Relaxed surfaces of FeB (Cmcm)

Miller indices refer to the conventional cell with roughly a = 2.9 Å, b = 7.5 Å, c = 3.0 Å. A slab's termination, or an adsorbate's site, needn't be the most stable one. Unless it was free, the lattice is the bulk crystal's, which may come from another functional.

A (111) slab (10 B and 10 Fe atoms, net moment 15.5 μB), relaxed in RPBE:
20
Lattice="4.0709 0 0 -1.0498 4.0237 0 0 0 22.8903" pbc="T T F"
B 0.023 3.767 7.14
Fe 1.022 1.845 7.354
B 3.077 2.395 7.552
Fe 3.082 0.208 7.697
B -0.079 1.591 9.049
Fe -0.039 3.727 9.287
Fe 1.997 2.127 9.624
B 3.045 0.247 9.8
B 2.981 3.455 11.1
Fe -0.042 1.588 11.201
Fe 0.964 3.963 11.689
B 2.012 2.096 11.791
B 2.997 1.28 13.09
Fe 2.995 3.423 13.266
Fe 0.961 1.824 13.603
B 1 3.96 13.842
Fe 2.96 1.319 15.193
B 1.916 3.156 15.338
Fe -0.1 3.706 15.537
B 0.899 1.784 15.751

A (111) slab with O added as an adsorbate (30 B, 30 Fe and 1 O atoms, net moment 46.8 μB), relaxed in RPBE with the first 30 atoms held:
61
Lattice="-5.1207 4.0237 0 -7.0921 -4.0237 0 0 0 22.8903" pbc="T T F"
B -11.14 -0.257 5.89
B -7.069 -0.257 5.89
B -2.998 -0.257 5.89
Fe -6.071 -2.179 6.104
Fe -7.12 1.845 6.104
Fe -3.049 1.845 6.104
B -8.086 -1.629 6.302
B -4.015 -1.629 6.302
B -5.065 2.395 6.302
Fe -9.13 0.208 6.447
Fe -5.059 0.208 6.447
Fe -0.988 0.208 6.447
B -7.171 -2.433 7.799
B -8.221 1.591 7.799
B -4.15 1.591 7.799
Fe -11.202 -0.297 8.037
Fe -7.131 -0.297 8.037
Fe -3.06 -0.297 8.037
Fe -9.166 -1.896 8.374
Fe -5.095 -1.896 8.374
Fe -6.145 2.127 8.374
B -9.168 0.247 8.55
B -5.097 0.247 8.55
B -1.026 0.247 8.55
B -8.182 -0.569 9.85
B -4.111 -0.569 9.85
B -5.161 3.455 9.85
Fe -7.134 -2.436 9.951
Fe -8.184 1.588 9.951
Fe -4.113 1.588 9.951
Fe -10.198 -0.055 10.434
Fe -6.128 -0.066 10.435
Fe -2.058 -0.058 10.427
B -9.15 -1.926 10.537
B -5.077 -1.93 10.538
B -6.142 2.095 10.549
B -8.162 -2.753 11.825
B -9.209 1.273 11.838
B -5.16 1.271 11.833
Fe -8.169 -0.611 12.024
Fe -4.108 -0.609 12.014
Fe -5.151 3.412 12.003
Fe -6.124 -2.213 12.348
Fe -3.109 1.81 12.339
Fe -7.189 1.814 12.405
B -10.17 -0.07 12.578
B -6.117 -0.07 12.596
B -2.015 -0.077 12.574
Fe -8.185 -2.692 13.921
Fe -5.154 1.315 13.916
B -9.281 -0.908 13.99
B -5.18 -0.866 14.05
Fe -9.276 1.288 13.965
B -6.226 3.186 14.051
Fe -3.14 -0.239 14.242
Fe -7.199 -0.355 14.35
Fe -11.274 -0.321 14.276
B -6.196 -2.245 14.501
B -3.173 1.795 14.509
B -7.135 1.907 14.725
O -7.862 1.142 15.575

A (111) slab (30 B and 30 Fe atoms, net moment 46.4 μB), relaxed in RPBE with the first 30 atoms held:
60
Lattice="-5.1207 4.0237 0 -7.0921 -4.0237 0 0 0 22.8903" pbc="T T F"
B -11.14 -0.257 5.89
B -7.069 -0.257 5.89
B -2.998 -0.257 5.89
Fe -6.071 -2.179 6.104
Fe -7.12 1.845 6.104
Fe -3.049 1.845 6.104
B -8.086 -1.629 6.302
B -4.015 -1.629 6.302
B -5.065 2.395 6.302
Fe -9.13 0.208 6.447
Fe -5.059 0.208 6.447
Fe -0.988 0.208 6.447
B -7.171 -2.433 7.799
B -8.221 1.591 7.799
B -4.15 1.591 7.799
Fe -11.202 -0.297 8.037
Fe -7.131 -0.297 8.037
Fe -3.06 -0.297 8.037
Fe -9.166 -1.896 8.374
Fe -5.095 -1.896 8.374
Fe -6.145 2.127 8.374
B -9.168 0.247 8.55
B -5.097 0.247 8.55
B -1.026 0.247 8.55
B -8.182 -0.569 9.85
B -4.111 -0.569 9.85
B -5.161 3.455 9.85
Fe -7.134 -2.436 9.951
Fe -8.184 1.588 9.951
Fe -4.113 1.588 9.951
Fe -10.198 -0.061 10.439
Fe -6.127 -0.06 10.44
Fe -2.057 -0.06 10.439
B -9.151 -1.928 10.541
B -5.081 -1.928 10.541
B -6.13 2.096 10.541
B -8.165 -2.742 11.842
B -9.215 1.281 11.84
B -5.144 1.281 11.842
Fe -8.168 -0.599 12.017
Fe -4.096 -0.599 12.016
Fe -5.147 3.424 12.017
Fe -6.131 -2.198 12.354
Fe -7.183 1.826 12.354
Fe -3.11 1.826 12.354
B -10.162 -0.063 12.592
B -6.091 -0.063 12.592
B -2.02 -0.063 12.593
Fe -8.203 -2.703 13.944
Fe -9.252 1.32 13.946
Fe -5.183 1.32 13.944
B -9.246 -0.868 14.09
B -5.175 -0.866 14.09
B -6.224 3.158 14.089
Fe -11.261 -0.318 14.288
Fe -7.191 -0.317 14.288
Fe -3.12 -0.32 14.289
B -6.194 -2.24 14.501
B -7.242 1.785 14.502
B -3.172 1.783 14.502
